Relaxed structures: I41/a CaMoO4(001) on F-43m ZnS(100)

1 cell of CaMoO4(001) on 2 of ZnS(100), with [010] along [001]; the film is strained by +3.1% and +3.1% in the plane and −2.4% along its normal. The learned potential PET-MAD placed the film on the substrate, for up to three pairs of terminations. DFT then relaxed up to 6 Å on each side of the interface, with the rest of the substrate held and the rest of the film rigid, and the same atoms of each slab alone.

The strained slab of I41/a CaMoO4(001) alone (7 Ca, 7 Mo and 28 O atoms), relaxed in r2SCAN+rVV10:
42
Lattice="3.7975 3.7975 0 -3.7975 3.7975 0 0 0 32" pbc="T T F"
O 1.721 3.333 6.775
O -1.675 4.259 6.777
Mo -1.877 5.695 7.749
Ca -1.878 1.897 7.828
O 0.351 1.608 8.631
O -0.306 5.984 8.628
O -1.473 3.5 9.527
O 1.518 4.09 9.528
Ca -3.776 3.795 10.441
Mo 0.022 3.796 10.463
O 0.351 2.341 11.43
O -0.308 5.252 11.429
O -2.2 3.363 12.275
O 2.244 4.229 12.275
Mo -1.878 1.897 13.242
Ca -1.878 5.695 13.239
O -0.411 2.224 14.205
O 0.45 5.374 14.207
O 2.35 3.478 15.033
O -2.309 4.123 15.036
Mo -3.777 3.796 15.998
Ca 0.021 3.797 16
O -0.302 1.464 16.966
O 0.345 6.128 16.964
O 1.598 3.363 17.794
O -1.553 4.229 17.795
Ca -1.878 1.898 18.759
Mo -1.879 5.695 18.762
O 0.451 1.577 19.726
O -0.411 6.022 19.724
O -1.438 3.472 20.568
O 1.478 4.126 20.57
Mo 0.02 3.796 21.533
Ca -3.778 3.796 21.559
O 0.314 2.303 22.472
O -0.278 5.291 22.47
O -2.171 3.468 23.373
O 2.21 4.125 23.37
Ca -1.881 5.693 24.171
Mo -1.881 1.896 24.251
O -0.446 2.097 25.225
O 0.477 5.493 25.22

The interface (7 Ca, 7 Mo, 28 O, 14 S and 14 Zn atoms), relaxed in r2SCAN+rVV10:
70
Lattice="3.7975 3.7975 0 -3.7975 3.7975 0 0 0 51.84" pbc="T T F"
S -0.004 1.899 6.6
Zn -0.004 0.452 8.21
Zn -0.002 3.349 8.208
S -1.901 3.801 9.472
S 1.893 3.801 9.473
Zn -1.876 5.699 10.826
Zn 1.87 5.699 10.827
S -0.003 1.899 12.153
S -0.003 5.697 12.182
Zn 0 0 13.508
Zn 0 3.797 13.508
S -1.899 3.798 14.851
S 1.899 3.797 14.851
Zn -1.899 1.899 16.194
Zn 1.899 1.899 16.194
S 0 1.899 17.536
S 0 5.696 17.536
Zn 0 0 18.879
Zn 0 3.797 18.879
S -1.891 3.781 20.218
S 1.891 3.813 20.219
Zn -1.889 5.698 21.526
Zn 1.898 5.688 21.598
S 0.042 1.851 22.902
S -0.027 5.823 22.915
Zn -0.349 3.866 23.946
Zn -3.673 3.898 24.483
S -1.77 3.381 25.506
O 2.872 4.089 26.154
O 0.34 5.028 26.942
Mo 1.893 4.573 27.548
Ca -1.679 4.593 27.892
O -1.232 2.154 28.501
O 1.681 3.065 28.52
O -3.249 4.037 29.517
O -0.139 4.961 29.62
Ca 0.188 2.621 30.427
Mo 0.2 6.433 30.545
O 2.504 3.007 31.445
O -2.103 2.304 31.46
O 0.633 1.066 32.279
O -0.233 4.217 32.279
Mo -1.699 4.538 33.246
Ca 2.099 4.539 33.243
O -2.02 3.069 34.211
O -1.372 6.005 34.209
O -0.119 1.171 35.037
O 0.526 4.107 35.04
Mo 0.2 2.639 36.002
Ca 0.2 6.437 36.004
O 1.665 2.317 36.97
O -1.266 2.964 36.968
O -0.233 0.419 37.798
O 0.633 4.863 37.799
Ca -1.698 4.539 38.763
Mo 2.099 4.538 38.765
O -1.372 2.208 39.728
O 1.778 3.069 39.73
O -3.267 4.096 40.575
O -0.125 4.979 40.572
Mo 0.2 6.436 41.537
Ca 0.2 2.639 41.563
O -2.103 2.341 42.474
O 2.504 2.933 42.476
O 0.529 1.031 43.374
O -0.128 4.246 43.377
Ca 2.097 4.536 44.175
Mo -1.7 4.535 44.255
O -1.901 3.096 45.224
O -1.499 5.97 45.229
